Relaxed structures: amorphous Ge37As26Ga6S31

A learned potential made each cell by melting and quenching, and DFT then relaxed it at 0 K.

A cell of the glass, with its volume free (26 As, 6 Ga, 37 Ge and 31 S atoms), relaxed in r2SCAN+rVV10:
100
Lattice="13.3168 0 0 0 13.3168 0 0 0 13.3168" pbc="T T T"
Ge 5.571 0.519 0.209
Ge 1.833 1.081 0.361
Ge 13.006 6.811 0.386
Ga 9.927 9.635 0.395
As 8.166 4.218 0.513
S 10.734 6.217 0.481
S 12.143 9.678 0.452
Ge 6.987 11.739 0.636
As 11.813 1.61 0.74
As 2.756 5.15 0.895
S 6.353 7.106 1.018
As 5.816 3.958 1.257
As 2.687 8.836 1.262
As 3.631 12.701 1.261
Ga 13.183 3.402 1.604
Ge 13.02 11.314 1.854
As 6.399 1.782 2.211
S 8.716 9.156 2.216
S 1.688 2.267 2.327
Ge 4.867 8.268 2.258
Ge 10.602 5.621 2.63
Ge 10.326 1.802 2.71
As 9.014 12.956 2.781
As 8.918 3.836 2.914
As 5.995 10.3 2.97
Ge 1.907 6.286 3.139
S 12.696 5.028 3.182
As 3.857 11.474 3.386
As 4.314 1.679 3.484
Ge 6.202 5.207 3.485
S 0.175 9.431 3.507
As 11.039 11.755 3.546
Ge 9.779 7.818 3.645
S 4.312 6.692 3.779
S 11.814 2.012 4.392
Ge 11.381 9.477 4.486
Ge 5.121 13.101 4.726
Ge 7.621 13.074 4.833
As 4.772 3.574 4.915
Ge 2.372 4.366 4.936
S 1 12.454 5.158
Ge 6.655 9.699 5.318
Ga 11.953 13.261 5.261
S 2.869 9.159 5.631
Ge 0.897 10.191 5.561
S 8.318 1.696 5.738
Ge 7.613 5.637 5.71
As 8.422 7.956 5.677
S 1.437 2.498 5.764
S 8.225 11.216 5.957
As 12.226 5.04 6.631
Ge 4.557 10.24 6.747
As 12.157 9.679 6.842
S 5.66 6.579 6.933
S 2.412 5.637 6.954
As 4.485 12.717 7.047
As 4.851 2.605 7.185
Ge 2.002 13.075 7.187
S 11.198 13.015 7.369
Ge 7.293 2.507 7.575
Ge 12.173 7.292 7.678
Ga 4.399 4.876 7.933
Ge 8.391 4.668 7.987
Ge 0.935 1.925 8.096
Ge 10.736 3.929 8.242
Ge 0.753 4.656 8.292
Ge 11.728 1.602 8.443
S 1.481 11.368 8.542
S 10.09 7.551 8.565
As 6.564 7.918 8.57
As 4.411 9.14 8.939
S 7.796 1.186 9.305
S 7.667 11.117 9.264
As 0.612 6.975 9.443
S 1.744 1.478 10.247
S 4.33 5.149 10.18
Ge 5.671 10.846 10.199
S 11.314 10.525 10.285
Ga 2.264 12.496 10.349
Ge 4.394 2.162 10.437
S 4.56 12.835 10.448
As 8.104 4.772 10.513
Ge 6.201 6.396 10.52
Ge 10.812 8.387 10.499
S 11.403 0.854 10.569
Ge 10.713 4.639 10.673
Ga 9.127 10.763 10.903
Ge 6.995 2.55 10.96
As 12.302 6.606 11.219
S 8.96 8.51 11.826
Ge 10.706 2.469 12.02
S 1.563 11.052 11.953
Ge 5.284 7.657 12.439
Ge 5.659 10.095 12.477
S 3.963 2.184 12.739
As 2.844 7.216 12.759
As 8.446 1.924 12.872
S 9.168 11.76 12.963
S 0.788 4.6 13.141
Ge 3.391 10.731 13.174

A cell of the glass, with its volume free (26 As, 6 Ga, 37 Ge and 31 S atoms), relaxed in r2SCAN+rVV10:
100
Lattice="13.3692 0 0 0 13.3692 0 0 0 13.3692" pbc="T T T"
As 10.542 11.147 0.518
Ge 10.382 0.37 0.832
As 11.115 5.575 0.93
Ge 6.372 5.087 0.97
Ge 2.294 0.566 1.079
As 5.869 1.806 1.116
As 6.291 12.73 1.104
As 10.21 3.316 1.352
S 7.471 7.235 1.585
S 3.418 10.311 1.64
Ge 12.76 11.373 1.596
Ge 1.457 4.086 1.784
Ge 4.045 12.461 2.145
S 13.232 9.018 2.184
Ge 3.789 6.894 2.331
S 3.531 4.601 2.596
Ge 9.452 6.52 2.559
As 12.864 5.305 2.727
Ge 12.115 2.942 2.847
Ge 9.672 10.752 2.797
As 1.076 1.888 2.868
S 8.868 0.836 3.197
Ge 7.09 2.295 3.173
Ge 1.855 9.735 3.152
Ge 8.787 4.173 3.295
Ge 6.03 7.259 3.411
Ge 7.648 12.246 3.453
As 11.543 11.999 3.945
As 9.794 8.547 4.018
As 2.418 7.677 4.245
Ge 12.211 8.637 4.347
As 6.255 9.494 4.45
As 4.942 12.527 4.526
S 6.424 5.408 4.584
As 1.359 11.651 4.562
Ge 5.184 1.733 4.736
Ge 2.879 2.961 4.854
Ge 11.297 2.652 5.145
S 9.5 3.942 5.428
S 12.701 6.718 5.479
Ge 4.055 9.031 5.486
Ge 10.755 0.306 5.668
As 12.733 10.646 5.662
S 3.023 4.838 6.118
As 3.231 11.324 6.133
As 8.537 12.722 6.126
S 2.279 1.078 6.49
Ga 6.064 6.244 6.632
S 12.727 3.44 6.656
Ge 7.314 9.526 6.751
As 9.515 10.598 6.948
Ge 5.823 2.008 7.097
S 8.013 7.398 7.241
S 4.469 7.732 7.277
Ga 0.189 1.516 7.393
S 12.114 13.12 7.37
S 1.316 9.08 7.544
Ge 13.258 7.41 7.552
S 6.052 4.202 7.865
Ge 7.61 0.616 8.143
S 5.935 10.583 8.211
Ge 3.702 1.463 8.25
Ge 3.243 5.182 8.404
S 11.269 7.904 8.456
S 9.226 2.15 8.644
S 0.701 5.714 8.84
As 9.529 11.202 9.344
S 2.838 3.087 9.458
Ga 7.662 3.77 9.542
Ge 7.194 11.975 9.532
S 3.704 12.964 9.511
Ga 7.953 7.222 9.597
S 9.175 5.369 9.731
As 0.427 1.344 9.847
Ge 1.797 9.486 9.832
S 5.82 7.231 10.256
S 13.091 10.292 10.547
As 11.949 13.24 10.506
Ge 11.702 8.579 10.559
Ga 10.353 1.681 10.659
S 6.262 2.454 10.696
Ge 1.227 7.101 10.667
As 9.186 9.138 10.662
Ge 2.261 0.3 11.108
S 11.268 3.662 11.363
As 3.031 5.64 11.589
Ge 13.248 2.775 11.736
S 4.525 10.519 11.718
S 12.647 7.003 11.835
Ge 5.662 8.576 12.048
Ge 6.465 11.672 12.002
S 8.929 0.719 12.254
As 3.403 1.881 12.663
Ga 7.39 2.449 12.661
As 7.855 9.631 12.682
As 12.63 0.551 12.77
Ge 1.86 3.82 12.755
S 8.074 4.62 12.903
As 1.115 12.29 12.991
Ge 4.534 6.698 13.296

A cell of the glass, with its volume free (26 As, 6 Ga, 37 Ge and 31 S atoms), relaxed in r2SCAN+rVV10:
100
Lattice="13.3986 0 0 0 13.3986 0 0 0 13.3986" pbc="T T T"
Ge 4.962 6.579 0.009
As 7.55 11.093 0.017
As 5.894 13.009 0.142
As 7.354 1.577 0.298
S 7.709 7.334 0.314
S 4.613 9.071 0.268
S 0.327 13.344 0.541
Ge 2.655 10.209 0.788
Ge 2.16 1.16 1.281
Ge 12.139 1.277 1.349
S 1.351 3.435 1.296
S 10.685 4.555 1.315
Ge 0.846 8.604 1.396
S 10.696 8.384 1.757
Ge 10.27 13.133 1.762
S 4.415 5.928 2.246
Ge 8.513 8.221 2.223
Ge 5.213 9.584 2.43
Ge 7.479 10.461 2.385
As 8.423 1.204 2.45
Ge 5.222 12.984 2.53
As 7.44 4.64 2.577
Ge 9.524 3.375 2.811
Ge 1.616 6.474 2.788
S 0.1 10.256 2.788
As 4.385 1.944 2.903
As 3.465 11.243 2.931
Ge 11.394 9.835 3.298
Ga 0.598 3.622 3.418
Ge 5.491 7.416 3.539
S 10.447 11.819 3.597
S 12.737 1.689 3.66
S 12.844 5.633 3.714
As 7.174 12.359 3.902
As 7.798 6.633 3.989
Ge 5.932 3.47 4.16
Ge 10.853 2.567 4.808
S 2.234 7.96 4.766
As 3.268 1.116 4.927
As 2.356 3.391 5.295
S 7.586 9.31 5.511
Ge 4.233 7.189 5.597
As 11.088 8.96 5.563
As 5.924 10.846 5.61
S 6.979 2.306 5.745
Ge 4.396 4.721 5.712
S 9.947 0.822 5.805
Ge 12.201 6.42 5.893
As 9.782 5.643 6.411
Ge 5.352 0.919 6.476
As 13.039 10.066 6.452
S 0.005 0.129 6.645
Ge 11.619 4.028 6.64
Ge 0.98 7.943 6.746
Ge 9.283 10.416 6.743
As 7.029 12.463 7.178
As 0.886 3.4 7.267
As 4.837 8.796 7.35
Ga 11.377 0.634 7.559
S 2.74 11.567 7.628
As 7.243 5.379 8.021
Ge 5.046 4.269 8.074
Ge 1.492 5.745 8.091
Ge 2.578 9.357 8.282
Ge 1.101 12.863 8.516
S 11.594 2.785 8.583
As 10.318 6.606 8.64
Ge 8.965 8.707 8.614
S 12.564 9.532 8.626
S 8.086 1.773 8.667
As 4.557 1.935 8.659
Ge 6.653 7.729 8.699
Ge 2.084 1.811 8.835
S 3.528 5.637 9.226
S 6.338 11.924 9.245
S 10.752 12.582 9.198
Ge 12.663 11.52 9.694
Ga 9.566 3.06 9.762
S 0.213 6.053 9.932
As 8.699 5.344 10.034
Ga 7.346 0.351 10.227
As 3.009 9.083 10.685
S 9.527 9.374 10.722
S 6.019 7.873 10.835
S 1.749 2.658 10.994
S 2.989 12.652 11.003
Ge 5.328 1.717 11.114
Ga 3.212 4.486 11.237
Ge 1.278 7.494 11.319
S 10.453 2.063 11.677
S 5.35 3.929 11.696
Ga 7.745 8.812 11.933
Ge 1.931 10.921 11.929
Ge 8.883 0.521 12.088
As 12.898 10.899 12.127
Ge 3.182 1.148 12.244
As 12.814 8.439 12.636
S 2.374 6.022 12.724
As 9.824 11.908 13.094
Ge 12.15 3.381 13.355

A cell of the glass, with its volume free (26 As, 6 Ga, 37 Ge and 31 S atoms), relaxed in r2SCAN+rVV10:
100
Lattice="13.4143 0 0 0 13.4143 0 0 0 13.4143" pbc="T T T"
S 6.357 3.693 0.007
Ge 8.569 4.313 0.147
S 7.03 11.715 0.117
As 12.158 2.687 0.82
Ge 4.855 8.244 1.094
Ge 10.185 7.224 1.308
Ge 5.499 10.706 1.372
Ge 9.351 0.252 1.53
S 2.395 1.952 1.722
S 12.387 6.766 1.711
S 11.677 12.537 1.759
Ge 11.733 10.219 1.941
As 2.359 5.938 1.959
Ge 1.769 13.138 2.136
S 9.693 9.27 2.173
As 5.961 0.915 2.331
As 8.931 5.379 2.318
As 4.259 12.526 2.48
Ge 11.114 3.988 2.766
As 4.451 4.928 2.903
S 1.699 9.823 2.854
Ge 4.091 2.439 3.101
S 9.957 1.93 3.265
As 6.054 7.867 3.45
As 6.589 10.29 3.544
Ge 13.33 2.908 3.695
Ge 1.038 5.166 3.929
Ge 13.11 9.545 3.885
Ge 12.791 7.055 3.961
As 8.496 11.909 4.027
As 6.811 0.216 4.576
Ge 1.858 0.217 4.664
Ge 2.891 10.035 4.741
As 4.814 11.531 4.697
Ga 8.357 2.042 4.901
S 7.015 3.838 4.89
As 11.952 13.177 4.864
As 3.251 5.638 4.971
S 10.906 6.394 5.034
Ge 4.178 7.961 5.082
S 3.539 1.713 5.159
As 0.052 1.45 5.82
Ge 13.115 11.136 5.814
As 2.011 11.732 6.321
As 7.191 6.695 6.366
As 10.1 9.671 6.426
As 8.587 11.607 6.543
Ga 5.844 3.509 6.802
Ge 10.494 13.181 6.79
S 0.483 7.269 6.879
S 9.51 1.85 7.006
As 3.523 4.371 7.01
Ga 11.848 6.254 7.076
As 5.381 8.228 7.168
S 5.748 1.425 7.689
Ge 8.804 8.027 7.686
Ge 11.995 10.387 7.938
S 12.446 4.147 7.976
S 6.788 5.273 8.198
Ge 4.606 6.193 8.364
Ga 7.771 1.204 8.504
S 2.55 9.459 8.553
S 10.373 6.789 8.708
Ge 0.447 8.665 8.656
S 5.547 11.571 8.72
As 12.055 12.776 8.671
Ge 1.161 4.651 9.097
S 2.541 0.563 9.571
S 7.643 8.403 9.62
S 8.269 12.695 9.553
S 8.064 2.892 10.102
Ge 11.58 4.109 10.145
As 4.234 3.621 10.16
Ge 5.846 9.897 10.226
Ga 4.371 12.751 10.199
Ge 10.294 13.241 10.274
As 0.593 6.838 10.402
Ge 1.21 12.145 10.49
Ge 3.441 9.164 10.681
Ge 9.512 9.512 10.835
Ge 10.137 2.213 10.918
S 0.211 3.209 10.877
As 4.512 5.963 10.863
Ge 6.111 2.757 11.403
Ge 12.008 6.131 11.605
Ge 2.963 1.808 11.697
S 8.7 5.631 11.734
S 3.302 11.311 11.709
S 5.29 0.706 11.905
As 2.481 6.812 12.066
S 0.364 0.026 12.192
Ge 7.406 9.948 12.203
S 10.179 12.12 12.168
Ge 10.005 7.408 12.271
Ge 13.233 4.418 12.92
Ga 12.298 11.998 12.989
Ge 9.933 2.261 13.343
As 2.208 4.595 13.333
S 6.844 8.065 13.326
S 12.715 9.788 13.386

A cell of the glass, with its volume free (26 As, 6 Ga, 37 Ge and 31 S atoms), relaxed in r2SCAN+rVV10:
100
Lattice="13.3455 0 0 0 13.3455 0 0 0 13.3455" pbc="T T T"
As 11.119 0.248 0.407
As 11.993 10.322 0.37
Ga 1.093 10.774 0.59
S 1.754 12.927 0.673
S 3.917 3.714 0.885
S 2.338 6.762 0.888
Ge 7.48 12.11 0.931
Ge 10.04 2.373 1.214
Ge 3.586 8.861 1.182
Ge 0.006 0.78 1.291
Ge 0.074 6.744 1.268
S 8.776 6.108 1.57
Ge 13.072 4.395 1.832
S 5.499 12.594 1.808
S 9.295 9.156 1.922
Ge 7.367 7.84 2.237
S 8.254 1.634 2.333
Ge 12.784 8.933 2.29
Ga 3.116 5.271 2.416
S 1.416 9.869 2.755
Ge 9.029 11.235 2.755
Ge 7.002 3.629 2.881
As 10.919 3.937 2.856
Ge 2.328 1.863 3.507
S 1.357 4.209 3.458
S 0.052 0.846 3.599
S 5.184 2.262 3.719
S 4.78 5.952 3.684
As 11.322 11.54 3.775
Ge 6.215 0.079 3.924
As 11.257 9.18 4.443
Ge 11.85 2.359 4.495
S 4.877 9.16 4.485
S 7.8 10.949 4.662
S 7.764 7.25 4.942
S 10.021 1.113 4.982
S 4.127 12.581 5.03
S 7.757 3.796 5.202
Ge 8.898 9.103 5.334
Ga 3.885 7.303 5.373
As 1.523 7.934 5.497
S 11.225 5.795 5.628
Ge 4.619 3.641 5.725
S 2.376 2.304 5.818
Ge 10.876 12.634 5.957
Ga 8.911 5.578 6.109
Ge 4.362 10.545 6.094
Ge 12.834 3.907 6.243
Ge 7.654 1.651 6.491
Ga 3.737 0.699 6.762
As 2.008 10.04 6.811
S 12.916 13.115 6.76
As 11.986 9.404 6.882
As 1.014 6.204 7.124
S 5.425 2.129 7.404
Ge 12.026 7.009 7.48
S 4.511 6.65 7.554
As 9.603 9.298 7.678
As 6.263 10.322 7.704
Ge 9.485 11.753 7.855
As 11.642 2.849 8.133
As 7.161 12.566 8.161
Ge 9.155 2.987 8.271
As 8.332 5.367 8.471
S 2.86 12.944 8.504
Ge 2.63 6.862 8.809
S 2.31 3.455 8.882
Ge 12.855 12.285 8.905
As 2.605 9.362 9.098
Ge 10.44 6.246 9.302
S 10.665 12.37 9.641
Ge 4.975 9.846 9.74
Ga 2.396 1.382 9.833
As 11.928 4.424 10.005
S 12.601 9.049 10.028
S 0.172 0.638 10.492
Ge 2.833 4.91 10.534
Ge 0.879 10.671 10.499
As 5.8 2.053 10.611
Ge 10.129 2.831 10.628
As 6.237 7.857 10.559
Ge 6.613 13.038 10.585
As 8.178 9.434 10.716
S 5.077 5.018 10.935
As 9.689 7.579 11.375
As 5.047 11.451 11.573
As 3.738 1.291 11.838
Ge 11.956 1.647 11.824
Ge 11.838 8.537 12.055
As 8.294 0.184 12.369
Ge 2.517 3.338 12.474
S 12.702 6.513 12.527
As 8.976 3.596 12.635
S 2.497 9.607 12.617
Ge 6.899 10.189 12.747
Ge 8.083 6.027 12.781
As 6.909 2.191 12.88
Ge 5.616 5.09 13.132
As 5.77 8.006 13.102
Ge 0.264 2.853 13.344

A cell of the glass, with its volume free (26 As, 6 Ga, 37 Ge and 31 S atoms), relaxed in r2SCAN+rVV10:
100
Lattice="13.3349 0 0 0 13.3349 0 0 0 13.3349" pbc="T T T"
As 1.205 4.7 0.05
Ge 0.252 12.099 0.221
S 4.9 10.835 0.346
As 3.759 7.391 0.672
Ge 0.843 2.301 0.792
S 6.622 0.742 1.048
S 11.087 9.415 1.148
Ga 1.902 8.891 1.171
S 11.658 5.573 1.391
Ge 3.226 12.972 1.521
As 3.05 5.173 1.617
S 12.179 2.054 1.807
Ge 9.49 5.218 1.865
As 7.528 9.031 1.85
S 1.705 11.149 1.858
Ge 11.973 13.131 1.904
Ga 11.911 7.639 2.311
S 9.781 13.104 2.267
S 2.21 1.513 2.426
Ge 5.342 8.061 2.436
As 6.421 3.808 2.511
Ge 5.376 0.086 2.788
As 8.75 3.13 2.929
Ge 8.771 7.249 3.08
S 0.776 8.128 3.087
Ge 1.788 6.091 3.531
S 6.82 11.822 3.512
As 5.72 5.945 3.767
S 12.477 11.73 3.829
S 4.137 9.363 3.851
Ge 9.971 11.583 3.957
S 10.583 8.043 4.103
Ge 5.598 2.14 4.194
S 0.095 4.903 4.283
Ge 5.705 10.541 4.998
Ge 3.667 5.569 5.132
As 7.571 6.714 5.161
As 2.654 12.75 5.211
As 13.185 1.842 5.288
As 8.985 3.785 5.31
Ge 3.827 3.104 5.63
Ge 12.405 12.928 5.774
S 10.192 0.047 5.864
As 7.423 9.08 6.046
Ge 7.236 2.199 6.086
Ge 10.8 2.308 6.258
As 4.888 12.494 6.314
Ge 2.045 1.536 6.42
As 1.678 10.749 6.413
Ga 0.088 5.622 6.453
S 4.122 7.247 6.722
S 11.248 5.532 6.973
S 0.782 7.826 7.022
As 5.538 3.607 7.347
S 1.702 4.586 7.685
Ge 6.134 7.937 7.84
As 13.259 11.836 7.823
S 7.989 11.993 7.814
Ge 3.593 11.263 7.971
S 8.282 4.7 8.211
Ga 2.441 6.64 8.203
As 11.48 10.095 8.188
Ge 7.839 0.965 8.297
S 10.306 1.878 8.485
Ge 2.718 1.439 8.821
As 5.212 1.657 8.787
Ge 11.36 6.492 8.975
Ge 12.997 8.352 8.983
As 5.099 9.756 9.356
S 2.692 12.597 9.529
Ge 7.091 6.201 9.559
Ge 9.586 3.691 9.712
Ge 7.177 11.074 9.683
As 9.235 7.498 9.824
As 1.102 2.665 10.206
S 2.78 7.243 10.306
Ge 1.575 9.195 10.536
S 4.495 4.785 10.632
Ge 11.006 10.556 10.604
As 11.541 4.819 10.738
S 11.014 12.789 10.669
Ge 5.632 2.828 10.956
S 6.795 12.949 10.983
Ge 8.732 9.684 11.146
Ge 8.093 3.16 11.577
Ge 2.737 3.73 11.642
Ga 9.112 13.118 11.797
As 10.295 6.634 11.92
Ge 4.719 9.135 12.044
As 0.922 0.871 12.059
As 3.276 0.117 12.427
S 0.533 8.387 12.63
Ge 12.328 10.078 12.744
S 9.293 1.755 12.817
Ge 7.102 8.423 12.763
As 4.26 2.306 12.917
Ge 8.567 5.186 12.918
S 6.607 6.229 12.887
S 8.739 11.271 13.115
Ga 6.631 12.145 13.221
